Relaxed surfaces of Ti2NbO5 (C2/m)

Miller indices refer to the conventional cell with roughly a = 9.9 Å, b = 3.9 Å, c = 9.5 Å, beta = 91.3°. A slab's termination, or an adsorbate's site, needn't be the most stable one. Unless it was free, the lattice is the bulk crystal's, which may come from another functional.

A (001) slab (4 Nb, 20 O and 8 Ti atoms), relaxed in r2SCAN:
32
Lattice="3.8354 0 0 -1.9177 4.9263 0 0 0 32.9835" pbc="T T F"
O 0 1.273 7.557
O 0 4.104 8.02
Ti 1.918 4.545 8.357
Ti 0 2.405 8.937
O 1.918 2.679 9.298
O 0 0.477 10.047
O 0 3.135 10.961
Nb 1.918 3.672 11.334
Nb 0 1.148 12.053
O 1.918 1.705 12.355
O 1.918 4.316 13.279
O 0 2.176 14.061
Ti 1.918 2.59 14.364
O 1.918 0.69 15.012
Ti 0 0.36 15.228
O 1.918 3.437 15.991
O 0 1.174 16.992
Ti 1.918 4.251 17.756
O 0 3.921 17.971
Ti 0 2.021 18.619
O 1.918 2.435 18.923
O 0 0.295 19.704
O 0 2.906 20.628
Nb 1.918 3.463 20.93
Nb 0 0.939 21.65
O 1.918 1.476 22.022
O 1.918 4.133 22.937
O 0 1.931 23.685
Ti 1.918 2.205 24.047
Ti 0 0.066 24.627
O 1.918 0.507 24.963
O 1.918 3.337 25.427

A (010) slab (12 Nb, 60 O and 24 Ti atoms), relaxed in r2SCAN:
96
Lattice="9.6077 0 0 0.3238 9.8472 0 0 0 24.3684" pbc="T T F"
O 1.725 0.441 7.106
O 8.206 9.406 7.106
O 4.277 1.17 7.194
O 5.654 8.678 7.194
Nb 9.26 1.184 7.344
O 0.857 2.937 7.309
O 9.075 6.91 7.309
Nb 0.672 8.663 7.344
O 7.31 2.107 7.364
O 3.464 3.953 7.416
O 6.468 5.895 7.416
O 2.621 7.74 7.364
Ti 2.717 2.354 7.496
Ti 7.215 7.493 7.496
Ti 6.135 0.614 7.565
Ti 3.796 9.233 7.565
Ti 7.085 2.714 9.25
Nb 0.525 3.698 9.186
O 8.197 4.38 9.212
O 1.735 5.467 9.212
Nb 9.406 6.149 9.186
Ti 2.847 7.134 9.25
O 6.259 0.77 9.339
O 9.106 1.698 9.267
O 2.532 2.556 9.323
O 5.462 3.585 9.298
Ti 3.708 4.419 9.266
Ti 6.223 5.428 9.266
O 4.469 6.262 9.298
O 7.4 7.291 9.323
O 0.825 8.149 9.267
O 3.672 9.077 9.339
O 0.722 3.149 11.149
O 9.21 6.698 11.149
O 7.301 2.253 11.199
O 3.425 4.106 11.177
O 6.506 5.741 11.177
O 2.63 7.594 11.199
O 1.619 0.53 11.262
Ti 6.078 0.486 11.333
Nb 9.248 1.188 11.253
O 4.341 1.337 11.285
Ti 2.709 2.196 11.283
Ti 7.223 7.651 11.283
O 5.591 8.51 11.285
Nb 0.683 8.659 11.253
O 8.313 9.317 11.262
Ti 3.853 9.361 11.333
Ti 3.691 4.438 13.035
Ti 6.24 5.41 13.035
Ti 7.061 2.728 13.086
O 5.429 3.586 13.084
Nb 0.521 3.735 13.116
O 8.151 4.394 13.107
O 1.781 5.454 13.107
Nb 9.41 6.112 13.116
O 4.503 6.261 13.084
Ti 2.87 7.12 13.086
O 6.344 0.817 13.192
O 9.048 1.775 13.219
O 2.469 2.671 13.169
O 7.463 7.177 13.169
O 0.884 8.072 13.219
O 3.587 9.03 13.192
O 7.238 2.368 15.046
O 3.51 4.154 15.029
O 6.421 5.694 15.029
O 2.694 7.48 15.046
Ti 6.061 0.504 15.102
O 4.307 1.339 15.07
Ti 2.685 2.21 15.119
O 0.663 3.225 15.101
O 9.268 6.622 15.101
Ti 7.247 7.637 15.119
O 5.624 8.509 15.07
Ti 3.87 9.343 15.102
O 1.573 0.544 15.156
Nb 9.244 1.225 15.182
Nb 0.687 8.622 15.182
O 8.359 9.304 15.156
Ti 3.634 4.31 16.804
Ti 6.297 5.538 16.804
Ti 7.053 2.57 16.872
Ti 2.879 7.278 16.872
O 6.306 0.971 16.953
O 2.459 2.817 17.005
Nb 0.51 3.74 17.025
Nb 9.422 6.107 17.025
O 7.472 7.03 17.005
O 3.626 8.876 16.953
O 8.913 1.987 17.059
O 1.019 7.861 17.059
O 5.493 3.754 17.175
O 4.439 6.093 17.175
O 8.044 4.482 17.263
O 1.887 5.365 17.263

A (102) slab (10 Nb, 50 O and 20 Ti atoms), relaxed in r2SCAN:
80
Lattice="3.8354 0 0 0 22.2046 0 0 0 23.9844" pbc="T T F"
O 0 18.351 7.22
O 0 5.535 7.599
O 1.918 11.875 7.587
O 0 1.698 7.721
O 1.918 3.837 7.654
O 0 14.441 7.702
O 1.918 16.568 7.705
O 0 10.137 7.838
O 1.918 20.565 7.777
O 1.918 7.759 7.851
Nb 0 12.481 7.913
Ti 0 16.509 7.871
Ti 1.918 18.64 7.862
Ti 0 3.534 7.999
Ti 1.918 5.794 7.97
Nb 1.918 9.678 8.044
Ti 0 1.119 9.41
Ti 1.918 21.023 9.458
O 1.918 0.784 9.613
O 0 3.064 9.815
O 1.918 5.731 9.826
Nb 0 14.078 9.776
O 1.918 19.012 9.799
Ti 1.918 7.734 9.946
O 0 8.105 9.927
O 0 16.205 9.851
Nb 1.918 16.86 9.943
O 0 21.333 9.931
O 0 12.016 9.996
O 1.918 9.814 10.12
Ti 0 10.083 10.142
O 1.918 14.629 10.099
Ti 0 3.161 11.736
Ti 1.918 5.578 11.709
O 0 5.157 11.844
Nb 1.918 18.591 11.836
O 1.918 20.851 11.767
O 0 1.183 11.861
O 1.918 7.439 11.935
O 1.918 3.526 12.007
O 0 10.324 12.05
O 0 14.237 11.977
O 1.918 12.605 12.14
O 1.918 16.58 12.123
Nb 0 21.376 12.148
Ti 1.918 14.601 12.248
O 0 19.117 12.217
Ti 0 12.185 12.276
Ti 1.918 7.679 13.842
O 0 3.134 13.885
O 0 7.949 13.864
Nb 0 0.902 14.042
O 1.918 5.747 13.989
Ti 0 10.029 14.039
O 1.918 1.558 14.133
O 1.918 9.658 14.057
O 1.918 18.634 14.053
Nb 1.918 3.685 14.208
O 0 12.032 14.158
O 1.918 14.699 14.17
O 0 20.955 14.186
O 0 16.979 14.371
Ti 0 18.944 14.526
Ti 1.918 16.644 14.575
Nb 0 8.085 15.94
Ti 0 11.969 16.014
Ti 1.918 14.229 15.986
Ti 1.918 1.254 16.114
Nb 1.918 5.282 16.071
O 1.918 7.626 16.146
O 0 10.004 16.134
Ti 0 21.327 16.122
O 0 19.402 16.208
O 0 1.195 16.28
O 1.918 3.322 16.283
O 0 13.926 16.33
O 1.918 16.065 16.263
O 0 5.887 16.398
O 1.918 12.227 16.385
O 1.918 21.616 16.765

A (110) slab (6 Nb, 30 O and 12 Ti atoms), relaxed in r2SCAN:
48
Lattice="5.2864 0 0 -0.2942 9.6032 0 0 0 24.915" pbc="T T F"
O 1.666 3.369 7.485
O 2.614 0.737 7.716
Ti 3.097 2.574 8.144
O 3.258 7.257 8.055
O 4.21 4.257 8.311
Nb 4.007 9.225 8.376
O 4.968 1.654 8.549
Ti 4.546 6.107 8.847
O 0.394 7.952 8.908
Ti 0.54 3.531 9.046
Nb 1.233 0.391 9.242
O 1.084 5.409 9.249
Ti 2.011 7.006 9.623
O 2.178 2.403 9.763
O 2.818 8.998 9.999
O 3.708 6.229 10.437
O 0.024 3.28 10.91
O 0.969 0.576 11.26
O 1.587 7.18 11.603
Ti 1.754 2.596 11.735
O 2.512 4.255 12.001
Nb 2.505 9.167 12.028
O 3.357 1.555 12.271
Ti 3.204 6.017 12.368
Ti 4.292 3.501 12.547
O 4.139 7.963 12.644
Nb 4.991 0.351 12.887
O 4.984 5.263 12.914
Ti 0.456 6.922 13.18
O 0.623 2.338 13.312
O 1.241 8.942 13.655
O 2.186 6.238 14.005
O 3.788 3.289 14.478
O 4.678 0.52 14.916
O 0.032 7.115 15.152
Ti 0.199 2.512 15.292
O 1.126 4.109 15.666
Nb 0.976 9.127 15.673
Ti 1.669 5.987 15.869
O 1.816 1.566 16.007
Ti 2.95 3.411 16.068
O 2.528 7.864 16.366
Nb 3.489 0.293 16.539
O 3.286 5.261 16.604
Ti 4.399 6.944 16.771
O 4.238 2.261 16.86
O 4.881 8.781 17.199
O 0.543 6.149 17.43

A (001) slab (2 Nb, 10 O and 4 Ti atoms), relaxed in RPBE:
16
Lattice="3.8784 0 0 -1.9392 5.0038 0 0 0 23.4983" pbc="T T F"
O 0 1.398 7.582
O 0 4.285 7.986
Ti 1.939 4.715 8.387
Ti 0 2.592 8.919
O 1.939 2.814 9.331
O 0 0.519 10.122
O 0 3.244 11.013
Nb 1.939 3.767 11.399
Nb 0 1.237 12.099
O 1.939 1.76 12.485
O 1.939 4.485 13.376
O 0 2.19 14.168
Ti 1.939 2.412 14.579
Ti 0 0.289 15.111
O 1.939 0.719 15.513
O 1.939 3.605 15.916

A (001) slab with H added as an adsorbate (1 H, 6 Nb, 30 O and 12 Ti atoms), relaxed in RPBE with the first 24 atoms held:
49
Lattice="-5.8176 5.0038 0 -5.8176 -5.0038 0 0 0 23.4983" pbc="T T F"
O -5.818 -3.605 6.332
O -7.757 1.398 6.332
O -3.878 1.398 6.332
O -9.696 -0.719 6.736
O -5.818 -0.719 6.736
O -1.939 -0.719 6.736
Ti -7.757 -0.289 7.137
Ti -3.878 -0.289 7.137
Ti -5.818 4.715 7.137
Ti -5.818 -2.412 7.669
Ti -7.757 2.592 7.669
Ti -3.878 2.592 7.669
O -7.757 -2.19 8.081
O -3.878 -2.19 8.081
O -5.818 2.814 8.081
O -5.818 -4.485 8.872
O -7.757 0.519 8.872
O -3.878 0.519 8.872
O -5.818 -1.76 9.763
O -7.757 3.244 9.763
O -3.878 3.244 9.763
Nb -7.757 -1.237 10.149
Nb -3.878 -1.237 10.149
Nb -5.818 3.767 10.149
Nb -5.819 -3.763 10.846
Nb -7.755 1.241 10.846
Nb -3.878 1.179 10.899
O -3.878 -3.262 11.179
O -7.774 -3.229 11.257
O -5.801 1.775 11.257
O -3.878 -0.6 12.046
O -7.796 -0.5 12.128
O -5.778 4.504 12.128
O -5.803 -2.762 12.894
O -7.772 2.242 12.894
O -3.878 2.075 13.049
Ti -7.754 -2.551 13.347
Ti -3.878 -2.267 13.265
Ti -5.821 2.453 13.347
Ti -5.745 -4.658 13.863
Ti -7.83 0.346 13.863
O -9.696 0.929 14.204
O -5.972 0.813 14.339
O -1.784 0.813 14.339
Ti -3.878 0.677 14.542
O -7.833 -1.315 14.66
O -3.878 -1.186 14.681
O -5.741 3.689 14.66
H -3.878 1.364 16.1

A (001) slab with H added as an adsorbate (1 H, 6 Nb, 30 O and 12 Ti atoms), relaxed in RPBE with the first 24 atoms held:
49
Lattice="-5.8176 5.0038 0 -5.8176 -5.0038 0 0 0 23.4983" pbc="T T F"
O -5.818 -3.605 6.332
O -7.757 1.398 6.332
O -3.878 1.398 6.332
O -9.696 -0.719 6.736
O -5.818 -0.719 6.736
O -1.939 -0.719 6.736
Ti -7.757 -0.289 7.137
Ti -3.878 -0.289 7.137
Ti -5.818 4.715 7.137
Ti -5.818 -2.412 7.669
Ti -7.757 2.592 7.669
Ti -3.878 2.592 7.669
O -7.757 -2.19 8.081
O -3.878 -2.19 8.081
O -5.818 2.814 8.081
O -5.818 -4.485 8.872
O -7.757 0.519 8.872
O -3.878 0.519 8.872
O -5.818 -1.76 9.763
O -7.757 3.244 9.763
O -3.878 3.244 9.763
Nb -7.757 -1.237 10.149
Nb -3.878 -1.237 10.149
Nb -5.818 3.767 10.149
Nb -5.807 -3.76 10.851
Nb -7.767 1.244 10.851
Nb -3.878 1.211 10.85
O -3.878 -3.25 11.225
O -7.754 -3.242 11.246
O -5.821 1.762 11.246
O -7.801 -0.525 12.118
O -3.878 -0.536 12.13
O -5.773 4.478 12.118
O -5.813 -2.795 12.946
O -3.878 2.093 12.933
O -7.761 2.209 12.946
Ti -7.781 -2.635 13.345
Ti -3.878 -2.334 13.287
Ti -5.794 2.369 13.345
Ti -5.732 -4.731 13.845
Ti -7.843 0.273 13.845
Ti -3.878 0.189 13.989
O -9.696 0.786 14.246
O -5.874 0.674 14.256
O -1.883 0.674 14.256
O -7.833 -1.406 14.666
O -5.741 3.598 14.666
O -3.878 -1.493 15.075
H -3.878 -1.814 15.992

A (001) slab (6 Nb, 30 O and 12 Ti atoms), relaxed in RPBE with the first 24 atoms held:
48
Lattice="-5.8176 5.0038 0 -5.8176 -5.0038 0 0 0 23.4983" pbc="T T F"
O -5.818 -3.605 6.332
O -7.757 1.398 6.332
O -3.878 1.398 6.332
O -9.696 -0.719 6.736
O -5.818 -0.719 6.736
O -1.939 -0.719 6.736
Ti -7.757 -0.289 7.137
Ti -3.878 -0.289 7.137
Ti -5.818 4.715 7.137
Ti -5.818 -2.412 7.669
Ti -7.757 2.592 7.669
Ti -3.878 2.592 7.669
O -7.757 -2.19 8.081
O -3.878 -2.19 8.081
O -5.818 2.814 8.081
O -5.818 -4.485 8.872
O -7.757 0.519 8.872
O -3.878 0.519 8.872
O -5.818 -1.76 9.763
O -7.757 3.244 9.763
O -3.878 3.244 9.763
Nb -7.757 -1.237 10.149
Nb -3.878 -1.237 10.149
Nb -5.818 3.767 10.149
Nb -5.817 -3.767 10.849
Nb -7.758 1.237 10.849
Nb -3.878 1.238 10.848
O -7.756 -3.243 11.237
O -3.878 -3.242 11.235
O -5.818 1.761 11.237
O -7.756 -0.517 12.126
O -3.878 -0.517 12.127
O -5.819 4.487 12.126
O -5.816 -2.816 12.92
O -7.758 2.188 12.92
O -3.878 2.197 12.915
Ti -7.758 -2.594 13.327
Ti -3.878 -2.584 13.332
Ti -5.816 2.41 13.327
Ti -5.818 -4.718 13.865
Ti -7.756 0.286 13.865
Ti -3.878 0.299 13.86
O -9.696 0.729 14.264
O -5.822 0.721 14.266
O -1.935 0.721 14.266
O -7.761 -1.398 14.667
O -3.878 -1.393 14.667
O -5.813 3.606 14.667
